Relaxed structures: P63/mmc AuSn(0001) on P42/nmc ZrO2(100)

5 cells of AuSn(0001) on 4 of ZrO2(100), with [1-100] along [010]; the film is strained by −4.0% and −4.2% in the plane and +5.9% along its normal. The learned potential PET-MAD placed the film on the substrate, for up to three pairs of terminations. DFT then relaxed up to 6 Å on each side of the interface, with the rest of the substrate held and the rest of the film rigid, and the same atoms of each slab alone.

The interface (25 Au, 88 O, 25 Sn and 44 Zr atoms), relaxed in r2SCAN+rVV10:
182
Lattice="-7.1917 0 0 -3.5958 -10.4024 0 0 0 48" pbc="T T F"
O -8.991 -9.426 7.256
O -5.395 -9.426 7.256
O -8.99 -6.974 7.311
O -5.395 -6.974 7.311
O -5.395 -4.224 7.256
O -1.799 -4.224 7.256
O -5.395 -1.773 7.311
O -1.799 -1.773 7.311
Zr -7.192 -8.295 7.595
Zr -3.596 -8.295 7.595
Zr -7.192 -3.094 7.595
Zr -3.596 -3.094 7.595
Zr -8.989 -5.644 8.861
Zr -5.393 -5.644 8.861
Zr -5.393 -0.442 8.861
Zr -1.797 -0.442 8.861
O -7.19 -9.653 9.115
O -3.594 -9.653 9.115
O -7.193 -7.013 9.148
O -3.597 -7.013 9.148
O -7.19 -4.452 9.115
O -3.594 -4.452 9.115
O -7.193 -1.812 9.148
O -3.597 -1.812 9.148
O -8.992 -6.217 10.925
O -5.396 -6.217 10.925
O -5.396 -1.016 10.925
O -1.8 -1.016 10.925
O -8.989 -8.805 11.079
O -5.393 -8.805 11.079
Zr -7.189 -7.856 11.082
Zr -3.593 -7.856 11.082
O -5.393 -3.604 11.079
O -1.797 -3.604 11.079
Zr -7.189 -2.655 11.082
Zr -3.593 -2.655 11.082
O -7.192 -9.361 12.767
O -3.596 -9.361 12.767
O -7.192 -6.761 12.767
O -3.596 -6.761 12.767
Zr -5.394 -5.201 12.767
Zr -1.798 -5.201 12.767
O -7.192 -4.16 12.767
O -3.596 -4.16 12.767
O -7.192 -1.56 12.767
O -3.596 -1.56 12.767
Zr -5.394 0 12.767
Zr -1.798 0 12.767
O -8.99 -8.843 14.565
O -5.394 -8.843 14.565
Zr -7.192 -7.802 14.565
Zr -3.596 -7.802 14.565
O -8.99 -6.242 14.565
O -5.394 -6.242 14.565
O -5.394 -3.642 14.565
O -1.798 -3.642 14.565
Zr -7.192 -2.601 14.565
Zr -3.596 -2.601 14.565
O -5.394 -1.041 14.565
O -1.798 -1.041 14.565
O -7.192 -9.361 16.363
O -3.596 -9.361 16.363
O -7.192 -6.761 16.363
O -3.596 -6.761 16.363
Zr -5.394 -5.201 16.363
Zr -1.798 -5.201 16.363
O -7.192 -4.16 16.363
O -3.596 -4.16 16.363
O -7.192 -1.56 16.363
O -3.596 -1.56 16.363
Zr -5.394 0 16.363
Zr -1.798 0 16.363
O -8.99 -8.843 18.161
O -5.394 -8.843 18.161
Zr -7.192 -7.802 18.161
Zr -3.596 -7.802 18.161
O -8.99 -6.242 18.161
O -5.394 -6.242 18.161
O -5.394 -3.642 18.161
O -1.798 -3.642 18.161
Zr -7.192 -2.601 18.161
Zr -3.596 -2.601 18.161
O -5.394 -1.041 18.161
O -1.798 -1.041 18.161
O -7.192 -9.361 19.959
O -3.596 -9.361 19.959
O -7.192 -6.761 19.959
O -3.596 -6.761 19.959
Zr -5.394 -5.201 19.959
Zr -1.798 -5.201 19.959
O -7.192 -4.16 19.959
O -3.596 -4.16 19.959
O -7.192 -1.56 19.959
O -3.596 -1.56 19.959
Zr -5.394 0 19.959
Zr -1.798 0 19.959
O -8.996 -8.815 21.674
O -5.393 -8.838 21.74
Zr -7.199 -7.842 21.687
Zr -3.595 -7.84 21.684
O -5.395 -6.235 21.745
O -5.392 -3.622 21.706
O -1.799 -3.627 21.735
Zr -7.193 -2.629 21.706
Zr -3.591 -2.625 21.708
O -8.974 -6.223 21.768
O -5.395 -1.029 21.8
O -1.801 -1.023 21.763
O -7.225 -9.45 23.547
O -7.146 -6.824 23.54
O -3.613 -6.829 23.514
O -3.583 -9.461 23.601
O -7.15 -4.255 23.556
O -3.637 -4.24 23.558
O -7.257 -1.636 23.573
O -3.531 -1.626 23.58
Zr -8.993 -5.359 23.695
Zr -5.385 -5.388 23.652
Zr -1.812 -0.164 23.7
Zr -5.403 -0.234 23.768
Zr -7.259 -8.037 25.144
Zr -3.531 -8.013 25.171
O -1.808 -3.84 25.2
Zr -7.16 -2.861 25.204
Zr -3.638 -2.85 25.212
O -5.438 -9.091 25.348
O -9.009 -6.639 25.302
O -8.973 -9.162 25.364
O -5.309 -6.58 25.386
O -5.392 -3.995 25.406
O -5.395 -1.498 25.351
O -1.79 -1.284 25.498
Sn -5.12 -5.633 27.321
Sn -1.236 -0.108 27.285
Au -7.762 -5.411 27.63
Au -3.682 -7.988 28.146
Au -3.283 -3.624 28.106
Au -7.839 -2.713 28.07
Sn -7.953 -8.476 28.243
Sn -5.392 -2.048 28.739
Au -3.202 -0.422 29.092
Sn -2.526 -5.816 29.576
Au -9.603 -9.919 29.939
Au -6.933 -6.674 30.092
Au -5.254 -8.831 30.39
Au -5.458 -4.299 30.377
Au -1.992 -2.594 30.494
Sn -0.613 -0.506 31.821
Sn -7.892 -8.747 31.897
Sn -4.264 -6.691 31.889
Sn -7.865 -4.68 31.904
Sn -4.317 -2.462 31.999
Au -5.481 -8.803 33.358
Au -9.077 -6.723 33.358
Au -5.481 -4.642 33.358
Au -1.885 -2.562 33.358
Au -5.481 -0.481 33.358
Sn -3.084 -8.803 34.837
Sn -6.68 -6.723 34.837
Sn -3.084 -4.642 34.837
Sn -6.68 -2.562 34.837
Sn -3.084 -0.481 34.837
Au -5.486 -8.802 36.316
Au -9.081 -6.721 36.316
Au -5.486 -4.641 36.316
Au -1.89 -2.56 36.316
Au -5.486 -0.48 36.316
Sn -7.885 -8.802 37.813
Sn -4.289 -6.721 37.813
Sn -7.885 -4.641 37.813
Sn -4.289 -2.56 37.813
Sn -0.693 -0.48 37.813
Au -5.484 -8.799 39.341
Au -9.08 -6.718 39.341
Au -5.484 -4.638 39.341
Au -1.888 -2.557 39.341
Au -5.484 -0.477 39.341
Sn -3.084 -8.801 40.743
Sn -6.68 -6.72 40.743
Sn -3.084 -4.64 40.743
Sn -6.68 -2.559 40.743
Sn -3.084 -0.479 40.743

The strained slab of P63/mmc AuSn(0001) alone (25 Au and 25 Sn atoms), relaxed in r2SCAN+rVV10:
50
Lattice="-7.1917 0 0 -3.5958 -10.4024 0 0 0 26.88" pbc="T T F"
Sn -5.12 -5.141 6.787
Sn -5.627 -9.415 6.901
Au -3.115 -3.208 7.295
Sn -8.378 -8.347 7.506
Au -1.009 -1.375 7.547
Au -3.926 -7.478 7.688
Au -7.51 -4.069 7.773
Sn -5.517 -2.094 8.005
Sn -2.544 -5.424 8.818
Au -10.05 -9.898 8.962
Au -7.028 -6.565 9.036
Au -3.538 -0.43 8.998
Au -5.418 -8.726 9.805
Au -5.287 -4.448 9.757
Au -1.776 -2.657 9.902
Sn -8.061 -8.802 10.95
Sn -4.265 -2.324 11.141
Sn -4.18 -6.676 11.224
Sn -0.584 -0.447 11.226
Sn -7.792 -4.766 11.277
Au -5.444 -8.791 12.676
Au -9.04 -6.71 12.676
Au -5.444 -4.63 12.676
Au -1.849 -2.549 12.676
Au -5.444 -0.469 12.676
Sn -3.047 -8.791 14.154
Sn -6.643 -6.71 14.154
Sn -3.047 -4.63 14.154
Sn -6.643 -2.549 14.154
Sn -3.047 -0.469 14.154
Au -5.449 -8.789 15.633
Au -9.045 -6.709 15.633
Au -5.449 -4.628 15.633
Au -1.853 -2.548 15.633
Au -5.449 -0.467 15.633
Sn -7.848 -8.789 17.131
Sn -4.253 -6.709 17.131
Sn -7.848 -4.628 17.131
Sn -4.253 -2.548 17.131
Sn -0.657 -0.467 17.131
Au -5.447 -8.786 18.659
Au -9.043 -6.706 18.659
Au -5.447 -4.625 18.659
Au -1.852 -2.545 18.659
Au -5.447 -0.464 18.659
Sn -3.048 -8.788 20.061
Sn -6.643 -6.708 20.061
Sn -3.047 -4.627 20.061
Sn -6.643 -2.547 20.061
Sn -3.047 -0.466 20.061

The interface (25 Au, 88 O, 25 Sn and 44 Zr atoms), relaxed in r2SCAN+rVV10:
182
Lattice="-7.1917 0 0 -3.5958 -10.4024 0 0 0 48" pbc="T T F"
O -8.991 -9.426 7.2
O -5.395 -9.426 7.2
O -5.395 -4.224 7.2
O -1.799 -4.224 7.2
O -8.99 -6.974 7.255
O -5.395 -6.974 7.255
O -5.395 -1.773 7.255
O -1.799 -1.773 7.255
Zr -7.192 -8.295 7.54
Zr -3.596 -8.295 7.54
Zr -7.192 -3.094 7.54
Zr -3.596 -3.094 7.54
Zr -8.989 -5.644 8.805
Zr -5.393 -5.644 8.805
Zr -5.393 -0.442 8.805
Zr -1.797 -0.442 8.805
O -7.19 -9.653 9.059
O -3.594 -9.653 9.059
O -7.193 -7.013 9.093
O -3.597 -7.013 9.093
O -7.19 -4.452 9.059
O -3.594 -4.452 9.059
O -7.193 -1.812 9.093
O -3.597 -1.812 9.093
O -8.992 -6.217 10.869
O -5.396 -6.217 10.869
O -5.396 -1.016 10.869
O -1.8 -1.016 10.869
O -8.989 -8.805 11.024
O -5.393 -8.805 11.024
Zr -7.189 -7.856 11.027
Zr -3.593 -7.856 11.027
O -5.393 -3.604 11.024
O -1.797 -3.604 11.024
Zr -7.189 -2.655 11.027
Zr -3.593 -2.655 11.027
O -7.192 -9.361 12.711
O -3.596 -9.361 12.711
O -7.192 -6.761 12.711
O -3.596 -6.761 12.711
Zr -5.394 -5.201 12.711
Zr -1.798 -5.201 12.711
O -7.192 -4.16 12.711
O -3.596 -4.16 12.711
O -7.192 -1.56 12.711
O -3.596 -1.56 12.711
Zr -5.394 0 12.711
Zr -1.798 0 12.711
O -8.99 -8.843 14.509
O -5.394 -8.843 14.509
Zr -7.192 -7.802 14.509
Zr -3.596 -7.802 14.509
O -8.99 -6.242 14.509
O -5.394 -6.242 14.509
O -5.394 -3.642 14.509
O -1.798 -3.642 14.509
Zr -7.192 -2.601 14.509
Zr -3.596 -2.601 14.509
O -5.394 -1.041 14.509
O -1.798 -1.041 14.509
O -7.192 -9.361 16.307
O -3.596 -9.361 16.307
O -7.192 -6.761 16.307
O -3.596 -6.761 16.307
Zr -5.394 -5.201 16.307
Zr -1.798 -5.201 16.307
O -7.192 -4.16 16.307
O -3.596 -4.16 16.307
O -7.192 -1.56 16.307
O -3.596 -1.56 16.307
Zr -5.394 0 16.307
Zr -1.798 0 16.307
O -8.99 -8.843 18.105
O -5.394 -8.843 18.105
Zr -7.192 -7.802 18.105
Zr -3.596 -7.802 18.105
O -8.99 -6.242 18.105
O -5.394 -6.242 18.105
O -5.394 -3.642 18.105
O -1.798 -3.642 18.105
Zr -7.192 -2.601 18.105
Zr -3.596 -2.601 18.105
O -5.394 -1.041 18.105
O -1.798 -1.041 18.105
O -7.192 -9.361 19.903
O -3.596 -9.361 19.903
O -7.192 -6.761 19.903
O -3.596 -6.761 19.903
Zr -5.394 -5.201 19.903
Zr -1.798 -5.201 19.903
O -7.192 -4.16 19.903
O -3.596 -4.16 19.903
O -7.192 -1.56 19.903
O -3.596 -1.56 19.903
Zr -5.394 0 19.903
Zr -1.798 0 19.903
O -8.988 -8.824 21.641
Zr -7.191 -7.841 21.62
Zr -3.597 -7.849 21.62
O -1.806 -3.6 21.575
Zr -3.604 -2.656 21.618
Zr -7.196 -2.646 21.637
O -5.399 -8.839 21.675
O -8.998 -6.24 21.718
O -5.415 -6.234 21.698
O -5.399 -3.634 21.658
O -5.414 -1.012 21.715
O -1.765 -1.029 21.749
O -7.177 -6.886 23.498
O -3.652 -6.87 23.477
O -7.28 -4.333 23.453
O -3.568 -4.314 23.495
O -3.678 -1.685 23.471
O -7.235 -9.494 23.58
O -3.555 -9.51 23.556
O -7.079 -1.694 23.557
Zr -9.018 -5.53 23.698
Zr -5.428 -5.45 23.667
Zr -5.377 -0.276 23.689
Zr -1.811 -0.252 23.701
Zr -3.645 -8.09 25.115
Zr -7.304 -2.982 25.1
Zr -3.564 -2.962 25.083
Zr -7.124 -8.06 25.15
O -5.459 -3.956 25.175
O -1.845 -1.61 25.202
O -5.404 -9.255 25.307
O -9.022 -6.845 25.253
O -5.414 -6.737 25.306
O -1.808 -4.121 25.372
O -9.012 -9.311 25.529
O -5.191 -1.45 25.519
Sn -4.931 -0.191 27.211
Sn -7.816 -6.236 27.882
Sn -4.135 -4.077 28.004
Sn -7.737 -2.158 28.058
Sn -4.219 -8.157 28.177
Au -6.896 -8.752 28.468
Au -3.099 -1.671 28.855
Au -10.249 -10.381 29.29
Au -6.525 -4.285 29.309
Au -2.896 -6.062 29.363
Sn -5.503 -10.222 30.618
Sn -8.859 -8.263 30.616
Sn -1.793 -3.893 30.634
Sn -5.308 -2.086 30.628
Sn -5.382 -6.378 30.652
Au -10.183 -10.337 32.127
Au -2.968 -1.966 32.149
Au -6.591 -8.256 32.187
Au -2.958 -6.182 32.187
Au -6.553 -4.094 32.179
Sn -7.77 -10.331 33.622
Sn -4.174 -8.251 33.622
Sn -7.77 -6.17 33.622
Sn -4.174 -4.09 33.622
Sn -7.77 -2.009 33.622
Au -10.167 -10.331 35.101
Au -6.571 -8.251 35.101
Au -2.975 -6.17 35.101
Au -6.571 -4.09 35.101
Au -2.975 -2.009 35.101
Sn -5.372 -10.328 36.579
Sn -8.967 -8.247 36.579
Sn -5.372 -6.167 36.579
Sn -1.776 -4.086 36.579
Sn -5.372 -2.006 36.579
Au -10.164 -10.326 38.05
Au -6.568 -8.245 38.05
Au -2.972 -6.165 38.05
Au -6.568 -4.084 38.05
Au -2.972 -2.004 38.05
Sn -7.767 -10.327 39.7
Sn -4.171 -8.247 39.7
Sn -7.767 -6.166 39.7
Sn -4.171 -4.086 39.7
Sn -7.767 -2.005 39.7
Au -10.167 -10.327 41.024
Au -6.571 -8.247 41.024
Au -2.975 -6.167 41.024
Au -6.571 -4.086 41.024
Au -2.975 -2.006 41.024

The strained slab of P63/mmc AuSn(0001) alone (25 Au and 25 Sn atoms), relaxed in r2SCAN+rVV10:
50
Lattice="-7.1917 0 0 -3.5958 -10.4024 0 0 0 26.88" pbc="T T F"
Sn -4.606 -8.407 6.893
Sn -8.202 -6.327 6.893
Sn -4.606 -4.246 6.893
Sn -1.01 -2.166 6.893
Sn -4.606 -0.085 6.893
Au -7.003 -8.413 8.279
Au -3.407 -6.333 8.279
Au -7.003 -4.252 8.279
Au -3.407 -2.172 8.279
Au -7.003 -0.092 8.279
Sn -9.388 -8.416 9.744
Sn -5.792 -6.336 9.744
Sn -2.196 -4.255 9.744
Sn -5.792 -2.175 9.744
Sn -2.196 -0.094 9.744
Au -6.995 -8.414 11.247
Au -3.399 -6.334 11.247
Au -6.995 -4.253 11.247
Au -3.399 -2.173 11.247
Au -6.995 -0.092 11.247
Sn -4.607 -8.413 12.695
Sn -8.203 -6.333 12.695
Sn -4.607 -4.252 12.695
Sn -1.011 -2.172 12.695
Sn -4.607 -0.092 12.695
Au -7.004 -8.413 14.173
Au -3.408 -6.333 14.173
Au -7.004 -4.252 14.173
Au -3.408 -2.172 14.173
Au -7.004 -0.092 14.173
Sn -9.4 -8.41 15.652
Sn -5.805 -6.33 15.652
Sn -2.209 -4.249 15.652
Sn -5.805 -2.168 15.652
Sn -2.209 -0.088 15.652
Au -7.001 -8.408 17.123
Au -3.405 -6.328 17.123
Au -7.001 -4.247 17.123
Au -3.405 -2.167 17.123
Au -7.001 -0.086 17.123
Sn -4.604 -8.41 18.772
Sn -8.2 -6.329 18.772
Sn -4.604 -4.249 18.772
Sn -1.008 -2.168 18.772
Sn -4.604 -0.088 18.772
Au -7.004 -8.41 20.096
Au -3.408 -6.329 20.096
Au -7.004 -4.249 20.096
Au -3.408 -2.168 20.096
Au -7.004 -0.088 20.096
